Relaxed structures from a DFT study of a Ga dangling bond (backed by three N) near the interface of Al2SiO5 on GaN(0001)

They can include metastable forms and reference structures, such as a clean host or a free molecule. Learned potentials proposed many of the starting structures, and made any amorphous part.

A reaction's end (Al30Ga75H5N75O76Si15, net moment 1 μB), relaxed in r2SCAN:
276
Lattice="11.4785 0 0 -0.4415 11.47 0 0.5053 -0.5656 23.5528" pbc="T T T"
N 3.586 0.928 0.025
N 7.236 8.611 0.037
N 0.995 10.14 0.037
N 0.468 1.668 0.058
N 2.696 3.969 0.084
N 8.075 5.559 0.073
N 10.282 7.851 0.061
N 9.381 10.877 0.072
Ga 8.457 0.732 0.494
Ga 5.383 1.5 0.494
Ga 7.57 3.74 0.544
Ga 3.637 7.537 0.538
Ga 10.685 3.01 0.645
Ga 4.507 4.521 0.581
Ga 1.418 5.301 0.632
Ga 9.875 6.011 0.61
Ga 6.694 6.832 0.622
Ga 5.847 9.836 0.559
Ga 2.818 10.559 0.587
Ga 2.244 2.198 0.686
Ga 0.585 8.335 0.655
Ga 8.934 9.087 0.717
Ga -0.332 11.384 0.714
N 8.469 0.699 2.475
N 5.393 1.456 2.474
N 7.595 3.752 2.511
N 3.614 7.57 2.533
N 5.844 9.889 2.523
N 2.757 10.627 2.55
N 2.292 2.203 2.61
N 10.688 2.991 2.589
N 4.508 4.509 2.552
N 1.425 5.305 2.582
N 9.823 6.049 2.567
N 6.72 6.82 2.579
N 0.56 8.341 2.587
N 8.945 9.109 2.634
N -0.346 11.387 2.631
Ga 6.711 0.197 3.16
Ga 3.642 0.934 3.192
Ga 0.527 1.713 3.242
Ga 8.908 2.481 3.166
Ga 5.83 3.239 3.16
Ga 2.749 4.008 3.194
Ga 11.14 4.779 3.214
Ga 8.043 5.537 3.18
Ga 4.944 6.299 3.172
Ga 1.882 7.072 3.234
Ga 10.272 7.826 3.229
Ga 7.154 8.603 3.201
Ga 4.078 9.349 3.174
Ga 1.004 10.123 3.23
Ga 9.348 10.908 3.218
N 6.712 0.197 5.121
N 8.92 2.485 5.121
N 5.829 3.246 5.12
N 8.043 5.542 5.139
N 4.943 6.306 5.132
N 4.069 9.363 5.139
N 3.627 0.945 5.151
N 0.536 1.715 5.186
N 2.741 4.006 5.153
N 11.14 4.777 5.161
N 1.865 7.078 5.181
N 10.264 7.844 5.175
N 7.153 8.608 5.154
N 0.988 10.131 5.177
N 9.361 10.907 5.164
Ga 11.577 -0.072 5.81
Ga 8.473 0.712 5.774
Ga 5.388 1.47 5.772
Ga 2.309 2.226 5.806
Ga 10.683 2.994 5.782
Ga 7.593 3.754 5.762
Ga 4.507 4.527 5.772
Ga 1.429 5.287 5.796
Ga 9.812 6.054 5.779
Ga 6.704 6.817 5.769
Ga 3.639 7.582 5.799
Ga 0.549 8.356 5.828
Ga 8.92 9.114 5.789
Ga 5.826 9.882 5.784
Ga 2.754 10.632 5.814
N 8.479 0.721 7.716
N 5.375 1.48 7.721
N 10.691 2.997 7.733
N 7.592 3.755 7.716
N 4.497 4.535 7.728
N 1.43 5.296 7.745
N 9.821 6.06 7.725
N 6.697 6.819 7.722
N 3.636 7.58 7.748
N 8.922 9.119 7.744
N 5.821 9.888 7.739
N 11.577 -0.071 7.767
N 2.303 2.226 7.775
N 0.553 8.374 7.785
N 2.745 10.631 7.778
Ga 6.71 0.215 8.338
Ga 8.04 5.553 8.31
Ga 3.634 0.94 8.402
Ga 0.521 1.717 8.385
Ga 8.928 2.498 8.366
Ga 5.814 3.266 8.357
Ga 2.747 4.026 8.392
Ga 11.146 4.78 8.357
Ga 4.939 6.303 8.411
Ga 1.878 7.08 8.398
Ga 10.256 7.847 8.376
Ga 7.147 8.603 8.364
Ga 4.066 9.345 8.427
Ga 9.349 10.913 8.367
Ga 0.985 10.156 8.46
N 8.056 5.563 10.238
N 6.706 0.243 10.264
N 0.507 1.717 10.349
N 8.938 2.526 10.331
N 5.801 3.281 10.306
N 11.161 4.775 10.309
N 1.875 7.083 10.335
N 10.266 7.839 10.328
N 7.133 8.593 10.315
N 9.321 10.958 10.316
N 3.631 0.932 10.372
N 2.733 4.029 10.366
N 4.932 6.283 10.378
N 4.064 9.317 10.379
N 0.974 10.188 10.472
Ga 8.438 0.747 10.941
Ga 5.395 1.48 10.925
Ga 2.285 2.225 10.884
Ga 7.581 3.809 10.852
Ga 9.813 6.046 10.852
Ga 6.716 6.8 10.906
Ga 5.833 9.907 10.911
Ga 11.487 -0.044 11.025
Ga 10.697 3.02 10.97
Ga 4.491 4.524 11.046
Ga 1.423 5.324 10.964
Ga 0.551 8.352 10.952
Ga 8.898 9.152 10.983
Ga 3.621 7.548 11.122
Ga 2.806 10.61 11.104
O 5.985 10.363 12.627
O 2.239 2.076 12.748
O 7.54 3.803 12.705
O 9.77 5.581 12.693
O 6.881 6.42 12.696
H 9.328 8.217 12.696
O 8.355 1.052 12.825
O 5.451 1.801 12.791
O 0.832 8.21 12.768
O 11.099 0.347 12.889
O 11.113 3.132 12.88
O 4.157 4.16 12.916
O 1.177 5.456 12.873
O 3.526 7.105 12.9
O 3.299 10.444 12.869
H 9.579 7.579 13.034
Al 7.11 2.22 13.406
Al 0.619 1.751 13.508
Al 11.144 4.798 13.493
Al 8.171 5.365 13.521
Al 3.869 2.222 13.597
Al 2.159 6.62 13.83
Al 9.515 0.119 13.856
O 8.165 9.991 13.947
Si 6.468 10.041 14.092
Si 0.549 8.831 14.226
Al 6.374 7.02 14.314
Si 2.893 10.787 14.374
Si 4.289 4.738 14.454
O 1.361 10.201 14.459
O 5.926 8.622 14.611
O 3.477 0.885 14.653
O 8.129 6.986 14.696
O 10.529 8.942 14.679
O 5.576 5.569 14.844
O 8.749 4.433 14.893
Al 8.853 8.591 14.899
O 7.108 2.374 15.076
O 4.101 3.228 15.134
O 2.963 5.489 15.111
O 1.167 7.527 15.09
O 6.545 -0.324 15.184
O 0.777 1.7 15.184
O 11.187 5.235 15.263
O 9.712 0.693 15.444
O 3.582 10.266 15.836
Si 9.762 4.735 16.036
Al 0.093 6.746 16.447
O 8.552 9.227 16.432
Al 1.067 0.804 16.569
Si 6.682 2.423 16.573
Al 5.633 -0.396 16.652
Al 3.644 2.373 16.742
O 5.319 1.498 16.837
O 10.108 3.342 16.849
O 0.763 10.559 16.881
Al 9.494 1.327 16.986
O 1.766 3.497 16.964
Al 2.777 5.023 16.977
O 9.7 6.094 16.964
O 6.607 3.879 17.213
O 2.692 0.963 17.292
O 1.464 6.166 17.42
O 11.157 8.127 17.441
Al 2.662 10.622 17.381
O 7.788 1.597 17.524
Al 11.71 3.223 17.701
O 4.009 3.864 17.745
O 3.891 6.597 17.691
O 6.707 6.778 17.738
O 6.52 10.126 17.789
O 11.305 1.37 17.874
Si 8.129 9.692 17.859
Si 0.394 9.412 17.985
O 9.365 -0.295 18.24
Al 8.429 6.726 18.234
O 2.032 9.044 18.19
O 4.205 10.801 18.214
Al 2.413 7.314 18.446
Si 5.315 6.892 18.527
Al 5.563 4.074 18.59
O 8.442 8.433 18.842
O 11.313 4.098 19.149
Al 5.421 10.06 19.229
O 11.25 10.192 19.219
Al 10.749 0.142 19.257
O 8.818 5.301 19.276
O 4.953 8.297 19.281
Al 7.543 1.722 19.385
O 9.165 2.537 19.456
O 6.203 2.812 19.634
O 5.376 5.575 19.55
Si 9.76 4.083 19.661
O 7.084 0.081 19.969
O 2.065 6.957 20.05
O 10.683 0.896 20.906
O 5.347 10.02 21.086
O 1.749 -0.37 21.299
O 7.664 1.972 21.346
O 1.416 2.567 21.305
O 10.126 3.812 21.289
O 2.326 4.725 21.308
O 9.388 7.297 21.297
O 6.355 7.49 21.339
O 8.039 9.855 21.338
O 4.61 2.612 21.411
O 0.232 8.648 21.449
O 2.926 9.039 21.358
Al 9.435 2.141 21.535
Si 6.242 2.932 21.512
O 6.701 4.475 21.497
Al 5.669 5.869 21.505
O 0.28 6.023 21.469
Si 2.419 6.353 21.495
O 4.052 6.675 21.501
Al 4.606 8.43 21.528
Si 6.753 10.803 21.478
Al 0.462 4.232 21.575
Al 7.93 8.136 21.687
Al 0.832 0.99 21.756
Al 3.05 3.204 21.791
Si 1.52 9.592 21.813
Si 10.873 7.316 21.857
H 4.041 0.364 22.557
H 8.543 5.008 22.605
H 9.89 10.235 22.606
N 7.177 -0.339 23.251
N 9.467 1.938 23.43
N 6.313 2.696 23.417
N 2.314 6.526 23.369
N 11.693 4.174 23.514
N 5.474 5.719 23.528
N 4.628 8.739 23.492

A reaction's end (Al30Ga75H5N75O76Si15, net moment 1 μB), relaxed in r2SCAN under constraints:
276
Lattice="11.4785 0 0 -0.4415 11.47 0 0.5053 -0.5656 23.5528" pbc="T T T"
N 3.583 0.918 0.03
N 7.234 8.601 0.042
N 0.991 10.129 0.041
N 0.465 1.658 0.063
N 2.693 3.958 0.086
N 8.071 5.547 0.077
N 10.279 7.84 0.063
N 9.378 10.866 0.077
Ga 8.454 0.718 0.501
Ga 5.38 1.49 0.498
Ga 3.634 7.528 0.539
Ga 7.567 3.728 0.551
Ga 4.504 4.511 0.583
Ga 1.413 5.289 0.631
Ga 9.873 5.998 0.611
Ga 6.692 6.821 0.624
Ga 5.843 9.826 0.563
Ga 2.815 10.548 0.591
Ga 2.241 2.187 0.691
Ga 10.684 2.998 0.651
Ga 0.582 8.324 0.657
Ga 8.932 9.075 0.722
Ga -0.334 11.373 0.719
N 8.467 0.681 2.482
N 5.392 1.439 2.479
N 7.594 3.734 2.518
N 3.613 7.553 2.535
N 5.843 9.873 2.529
N 2.289 2.185 2.615
N 10.687 2.972 2.595
N 4.506 4.491 2.554
N 1.424 5.287 2.583
N 9.823 6.031 2.57
N 6.719 6.803 2.582
N 0.559 8.324 2.59
N 8.944 9.092 2.639
N 2.755 10.61 2.555
N -0.349 11.37 2.636
Ga 6.71 0.179 3.169
Ga 3.64 0.917 3.197
Ga 8.907 2.461 3.174
Ga 5.829 3.221 3.164
Ga 2.747 3.989 3.197
Ga 11.14 4.759 3.217
Ga 8.042 5.519 3.182
Ga 4.943 6.281 3.173
Ga 1.881 7.053 3.234
Ga 10.271 7.808 3.232
Ga 7.153 8.586 3.205
Ga 4.076 9.332 3.178
Ga 1.002 10.107 3.236
Ga 9.347 10.89 3.226
Ga 0.525 1.693 3.251
N 6.714 0.174 5.131
N 8.921 2.458 5.13
N 5.829 3.222 5.124
N 8.044 5.517 5.141
N 4.943 6.282 5.134
N 4.069 9.342 5.144
N 3.626 0.923 5.157
N 0.535 1.687 5.195
N 2.739 3.98 5.157
N 11.141 4.75 5.163
N 1.866 7.053 5.18
N 10.266 7.82 5.179
N 7.154 8.586 5.159
N 0.987 10.112 5.184
N 9.361 10.883 5.172
Ga 11.573 -0.098 5.828
Ga 8.476 0.685 5.788
Ga 5.387 1.447 5.779
Ga 2.306 2.2 5.816
Ga 10.685 2.967 5.791
Ga 7.593 3.729 5.766
Ga 4.506 4.501 5.773
Ga 1.429 5.263 5.8
Ga 9.814 6.026 5.777
Ga 6.705 6.793 5.768
Ga 3.639 7.559 5.799
Ga 0.555 8.333 5.827
Ga 8.922 9.091 5.795
Ga 5.826 9.859 5.789
Ga 2.754 10.61 5.82
N 8.486 0.686 7.736
N 5.374 1.453 7.728
N 10.693 2.964 7.743
N 7.594 3.725 7.72
N 4.496 4.502 7.726
N 1.431 5.267 7.748
N 9.827 6.024 7.719
N 6.699 6.791 7.722
N 3.639 7.554 7.746
N 5.824 9.86 7.746
N 11.567 -0.106 7.789
N 2.297 2.193 7.787
N 0.565 8.347 7.78
N 8.928 9.086 7.751
N 2.746 10.605 7.785
Ga 6.71 0.189 8.345
Ga 8.046 5.525 8.307
Ga 3.633 0.912 8.414
Ga 0.516 1.68 8.41
Ga 8.929 2.468 8.375
Ga 5.815 3.239 8.363
Ga 2.746 3.995 8.397
Ga 11.149 4.746 8.362
Ga 4.938 6.271 8.401
Ga 1.883 7.05 8.402
Ga 10.274 7.809 8.356
Ga 7.152 8.573 8.36
Ga 4.067 9.318 8.429
Ga 9.345 10.873 8.406
Ga 0.988 10.126 8.474
N 8.064 5.538 10.234
N 6.7 0.219 10.271
N 8.938 2.487 10.338
N 5.805 3.256 10.311
N 11.162 4.739 10.315
N 1.885 7.049 10.338
N 10.3 7.79 10.294
N 7.146 8.561 10.315
N 3.629 0.904 10.387
N 0.489 1.66 10.376
N 2.732 3.993 10.366
N 4.933 6.248 10.36
N 4.073 9.286 10.382
N 9.291 10.875 10.37
N 0.988 10.155 10.48
Ga 5.392 1.459 10.938
Ga 2.271 2.19 10.891
Ga 7.587 3.787 10.853
Ga 9.822 6.02 10.85
Ga 6.71 6.766 10.891
Ga 8.928 9.033 10.935
Ga 5.84 9.878 10.905
Ga 8.427 0.714 10.959
Ga 10.694 2.987 10.986
Ga 4.49 4.497 11.049
Ga 1.426 5.291 10.969
Ga 0.566 8.323 10.978
Ga 11.469 -0.118 11.093
Ga 3.635 7.512 11.119
Ga 2.814 10.577 11.114
H 10.389 9.512 12.284
H 9.169 8.795 12.476
O 6.014 10.329 12.618
O 7.559 3.829 12.703
O 9.784 5.691 12.705
O 6.841 6.412 12.678
O 8.323 1.073 12.836
O 5.441 1.805 12.8
O 2.217 2.098 12.755
O 0.996 8.127 12.788
O 11.056 0.419 12.925
O 11.085 3.173 12.893
O 4.156 4.149 12.919
O 1.19 5.441 12.874
O 3.594 7.055 12.898
O 3.29 10.4 12.885
Al 7.094 2.258 13.41
Al 0.6 1.801 13.528
Al 11.131 4.847 13.495
Al 8.183 5.425 13.51
Al 3.851 2.231 13.604
Al 2.164 6.657 13.79
Al 9.485 0.192 13.896
O 8.158 10.06 14.008
Si 6.459 10.064 14.105
Si 0.559 8.788 14.206
Al 6.335 7.035 14.283
O 1.299 10.202 14.433
Si 2.85 10.779 14.373
Si 4.275 4.75 14.452
O 10.504 8.745 14.548
O 3.439 0.877 14.631
O 8.109 7.025 14.632
O 5.938 8.643 14.644
O 5.565 5.578 14.846
O 8.764 4.471 14.873
Al 8.827 8.608 14.899
O 7.099 2.405 15.081
O 4.08 3.236 15.139
O 2.955 5.505 15.107
O 1.209 7.543 15.116
O 6.493 -0.29 15.168
O 0.771 1.739 15.203
O 11.189 5.264 15.273
O 9.706 0.747 15.482
O 3.539 10.268 15.835
Si 9.758 4.764 16.036
Al 0.104 6.766 16.434
O 8.627 9.26 16.444
Al 5.608 -0.374 16.648
Al 1.053 0.821 16.576
Si 6.662 2.44 16.576
O 5.296 1.52 16.837
Al 3.614 2.407 16.761
O 10.105 3.374 16.859
O 0.749 10.573 16.875
Al 9.485 1.382 17.023
O 1.778 3.512 16.975
Al 2.781 5.053 16.972
O 9.676 6.117 16.963
O 6.604 3.894 17.221
O 2.68 0.976 17.299
O 1.456 6.176 17.432
O 11.154 8.142 17.428
Al 2.648 10.634 17.387
O 7.762 1.605 17.525
Al 11.716 3.246 17.705
O 3.884 6.616 17.696
O 6.703 6.788 17.738
O 4.008 3.892 17.754
O 6.523 10.132 17.77
O 11.304 1.393 17.887
Si 8.136 9.711 17.859
Si 0.383 9.425 17.983
Al 8.423 6.734 18.24
O 2.019 9.06 18.201
O 4.202 10.806 18.209
O 9.351 -0.27 18.261
Si 5.312 6.903 18.528
Al 2.402 7.327 18.454
Al 5.562 4.085 18.598
O 8.431 8.445 18.84
O 11.314 4.1 19.167
Al 5.427 10.067 19.222
O 11.237 10.203 19.217
Al 10.744 0.158 19.262
O 8.817 5.303 19.279
O 4.954 8.306 19.285
Al 7.536 1.722 19.384
O 9.163 2.534 19.43
O 6.198 2.816 19.639
O 5.378 5.586 19.554
Si 9.754 4.08 19.661
O 7.074 0.079 19.969
O 2.061 6.957 20.058
O 10.678 0.899 20.915
O 5.341 10.021 21.087
O 1.742 -0.378 21.303
O 7.666 1.972 21.341
O 1.415 2.559 21.306
O 10.113 3.802 21.29
O 2.324 4.718 21.308
O 9.383 7.297 21.299
O 6.351 7.49 21.345
O 8.034 9.854 21.341
O 4.607 2.605 21.414
O 2.924 9.037 21.362
Si 6.239 2.928 21.512
O 6.696 4.472 21.501
Al 5.668 5.868 21.507
O 0.27 6.013 21.468
Si 2.42 6.346 21.498
O 4.05 6.672 21.505
Al 4.604 8.43 21.526
O 0.228 8.64 21.451
Si 6.747 10.799 21.481
Al 9.433 2.133 21.55
Al 0.456 4.224 21.566
Al 7.926 8.136 21.692
Al 0.83 0.984 21.762
Al 3.047 3.197 21.792
Si 1.515 9.584 21.817
Si 10.868 7.307 21.858
H 4.039 0.353 22.562
H 8.538 4.994 22.61
H 9.888 10.223 22.611
N 7.174 -0.346 23.256
N 9.463 1.927 23.44
N 6.311 2.685 23.418
N 2.31 6.515 23.371
N 11.689 4.162 23.512
N 5.472 5.71 23.53
N 4.626 8.73 23.494

A reaction's end (Al30Ga75H5N75O76Si15, net moment 1 μB), relaxed in r2SCAN:
276
Lattice="11.4785 0 0 -0.4415 11.47 0 0.5053 -0.5656 23.5528" pbc="T T T"
N 3.589 0.925 0.02
N 7.239 8.608 0.043
N 0.996 10.137 0.032
N 0.472 1.664 0.058
N 2.698 3.966 0.08
N 8.077 5.555 0.073
N 10.282 7.848 0.056
N 9.383 10.872 0.072
Ga 8.459 0.724 0.498
Ga 5.386 1.495 0.491
Ga 7.573 3.735 0.548
Ga 3.639 7.534 0.539
Ga 10.689 3.005 0.648
Ga 4.51 4.517 0.578
Ga 1.419 5.297 0.629
Ga 9.878 6.006 0.609
Ga 6.698 6.827 0.625
Ga 5.849 9.835 0.563
Ga 2.819 10.556 0.587
Ga 2.248 2.194 0.685
Ga 0.586 8.332 0.652
Ga 8.939 9.082 0.723
Ga -0.33 11.38 0.716
N 8.472 0.688 2.479
N 5.397 1.447 2.47
N 7.598 3.743 2.513
N 4.512 4.5 2.547
N 3.617 7.561 2.53
N 5.848 9.881 2.527
N 2.759 10.618 2.548
N 2.295 2.193 2.608
N 10.691 2.982 2.59
N 1.428 5.296 2.579
N 9.827 6.041 2.567
N 6.724 6.812 2.581
N 0.562 8.332 2.585
N 8.948 9.1 2.639
N -0.345 11.378 2.633
Ga 6.714 0.189 3.163
Ga 3.647 0.925 3.19
Ga 0.53 1.703 3.244
Ga 8.911 2.47 3.169
Ga 5.833 3.229 3.159
Ga 2.752 3.998 3.191
Ga 11.144 4.769 3.213
Ga 8.048 5.527 3.18
Ga 4.947 6.289 3.17
Ga 1.885 7.062 3.23
Ga 10.275 7.817 3.232
Ga 7.157 8.595 3.207
Ga 4.08 9.341 3.173
Ga 1.007 10.115 3.231
Ga 9.351 10.898 3.225
N 6.718 0.184 5.128
N 8.925 2.468 5.128
N 5.834 3.232 5.12
N 8.05 5.527 5.142
N 4.947 6.291 5.131
N 4.072 9.351 5.139
N 3.632 0.932 5.15
N 0.54 1.699 5.191
N 2.744 3.991 5.151
N 11.144 4.762 5.162
N 1.87 7.063 5.178
N 10.268 7.831 5.186
N 7.159 8.595 5.166
N 0.991 10.12 5.181
N 9.365 10.891 5.178
Ga 11.581 -0.086 5.818
Ga 8.478 0.697 5.782
Ga 5.391 1.457 5.774
Ga 2.313 2.21 5.806
Ga 10.688 2.979 5.784
Ga 7.597 3.738 5.762
Ga 4.51 4.51 5.768
Ga 1.434 5.272 5.792
Ga 9.818 6.036 5.777
Ga 6.707 6.798 5.762
Ga 3.644 7.569 5.792
Ga 0.56 8.343 5.824
Ga 8.926 9.1 5.799
Ga 5.826 9.872 5.781
Ga 2.758 10.621 5.814
N 8.487 0.701 7.74
N 5.378 1.464 7.727
N 10.694 2.979 7.74
N 7.597 3.739 7.723
N 4.5 4.513 7.726
N 1.435 5.275 7.745
N 9.83 6.039 7.733
N 6.699 6.796 7.724
N 3.644 7.564 7.743
N 5.818 9.874 7.745
N 11.574 -0.089 7.789
N 2.305 2.205 7.78
N 0.569 8.357 7.79
N 8.928 9.098 7.787
N 2.746 10.617 7.783
Ga 6.71 0.202 8.342
Ga 8.047 5.534 8.308
Ga 7.125 8.578 8.334
Ga 3.637 0.924 8.409
Ga 0.526 1.703 8.393
Ga 8.933 2.484 8.373
Ga 5.817 3.249 8.359
Ga 2.751 4.003 8.39
Ga 11.156 4.756 8.358
Ga 4.936 6.277 8.399
Ga 1.894 7.053 8.39
Ga 10.289 7.813 8.352
Ga 4.06 9.329 8.425
Ga 9.357 10.907 8.383
Ga 0.992 10.142 8.47
N 8.067 5.55 10.244
N 6.706 0.228 10.273
N 8.944 2.498 10.343
N 5.809 3.266 10.312
N 11.167 4.756 10.318
N 1.898 7.049 10.328
N 7.126 8.564 10.322
N 3.634 0.914 10.387
N 0.5 1.694 10.365
N 2.736 4.003 10.364
N 4.932 6.255 10.369
N 10.3 7.818 10.354
N 4.065 9.294 10.383
N 9.315 10.895 10.416
N 0.98 10.171 10.494
Ga 8.904 9.069 10.697
Ga 5.393 1.471 10.938
Ga 2.284 2.205 10.891
Ga 7.587 3.792 10.853
Ga 9.824 6.012 10.863
Ga 6.699 6.754 10.895
Ga 5.819 9.9 10.903
Ga 8.42 0.737 10.972
Ga 10.697 3.003 10.985
Ga 4.488 4.499 11.047
Ga 1.435 5.296 10.968
Ga 0.612 8.33 10.952
Ga 11.508 -0.055 11.071
Ga 3.639 7.523 11.127
Ga 2.815 10.594 11.12
H 8.516 8.057 12.547
H 9.251 8.221 12.582
O 5.982 10.336 12.619
O 7.549 3.844 12.709
O 9.788 5.681 12.724
O 6.894 6.471 12.7
O 8.33 1.085 12.845
O 5.442 1.813 12.804
O 2.221 2.099 12.757
O 1.001 8.166 12.76
O 11.079 0.378 12.92
O 11.088 3.16 12.899
O 4.153 4.159 12.922
O 1.188 5.451 12.875
O 3.586 7.069 12.907
O 3.292 10.416 12.89
Al 7.093 2.265 13.414
Al 0.607 1.785 13.529
Al 11.144 4.831 13.501
Al 8.186 5.411 13.527
Al 3.852 2.238 13.608
Al 2.159 6.658 13.795
Al 9.495 0.181 13.886
O 8.159 10.041 13.931
Si 6.46 10.072 14.094
Si 0.551 8.809 14.176
Al 6.358 7.044 14.324
O 10.466 8.847 14.355
O 1.316 10.198 14.45
Si 2.86 10.788 14.38
Si 4.277 4.76 14.452
O 3.441 0.887 14.642
O 8.13 7.041 14.685
O 5.953 8.654 14.654
O 5.575 5.582 14.836
O 8.748 4.473 14.898
Al 8.841 8.64 14.903
O 7.103 2.414 15.081
O 4.083 3.248 15.142
O 2.959 5.52 15.111
O 1.139 7.534 15.086
O 6.525 -0.283 15.168
O 0.771 1.734 15.204
O 11.195 5.237 15.278
O 9.702 0.739 15.473
O 3.56 10.278 15.836
Si 9.765 4.748 16.045
Al 0.102 6.742 16.447
O 8.679 9.353 16.417
Al 5.629 -0.369 16.645
Al 1.074 0.836 16.584
Si 6.674 2.446 16.578
O 5.308 1.523 16.832
Al 3.635 2.408 16.761
O 10.109 3.356 16.858
O 0.771 10.589 16.874
Al 9.493 1.376 17.018
O 1.777 3.519 16.976
Al 2.787 5.052 16.979
O 9.706 6.105 16.973
O 6.608 3.901 17.22
O 2.699 0.985 17.308
O 1.468 6.189 17.431
O 11.152 8.168 17.362
Al 2.665 10.641 17.39
O 7.771 1.609 17.521
Al 0.241 3.243 17.711
O 3.896 6.612 17.688
O 6.716 6.789 17.721
O 4.014 3.891 17.757
Si 8.158 9.733 17.845
O 6.541 10.134 17.758
O 11.321 1.393 17.89
Si 0.39 9.429 17.961
Al 8.431 6.728 18.238
O 2.024 9.058 18.187
O 4.22 10.809 18.206
O 9.358 -0.25 18.267
Si 5.327 6.904 18.517
Al 2.425 7.334 18.456
Al 5.569 4.086 18.602
O 8.46 8.448 18.793
O 11.313 4.115 19.157
Al 5.445 10.068 19.217
O 11.233 10.19 19.198
Al 10.76 0.159 19.265
O 8.815 5.303 19.277
O 4.967 8.31 19.26
Al 7.546 1.723 19.384
O 9.171 2.539 19.425
O 5.391 5.593 19.545
O 6.206 2.813 19.632
Si 9.757 4.084 19.662
O 7.081 0.078 19.96
O 2.066 6.962 20.054
O 10.687 0.903 20.912
O 5.349 10.02 21.078
O 1.741 -0.374 21.288
O 7.674 1.973 21.334
O 1.419 2.566 21.299
O 10.119 3.804 21.287
O 2.328 4.726 21.302
O 9.386 7.307 21.287
O 6.358 7.497 21.337
O 8.039 9.852 21.327
O 4.612 2.616 21.405
O 0.233 8.644 21.443
O 2.93 9.044 21.354
Si 6.245 2.933 21.511
O 6.703 4.476 21.491
Al 5.676 5.874 21.508
O 0.268 6.018 21.459
Si 2.428 6.353 21.495
O 4.058 6.679 21.494
Al 4.608 8.437 21.535
Si 6.754 10.8 21.475
Al 9.44 2.136 21.551
Al 0.461 4.232 21.57
Al 7.931 8.139 21.7
Al 0.838 0.991 21.76
Al 3.052 3.205 21.788
Si 1.519 9.59 21.81
Si 10.871 7.314 21.852
H 4.045 0.36 22.552
H 8.542 5.002 22.605
H 9.894 10.228 22.606
N 7.18 -0.342 23.245
N 9.469 1.933 23.436
N 6.317 2.692 23.409
N 2.316 6.523 23.362
N 11.695 4.17 23.509
N 5.478 5.718 23.524
N 4.631 8.737 23.492
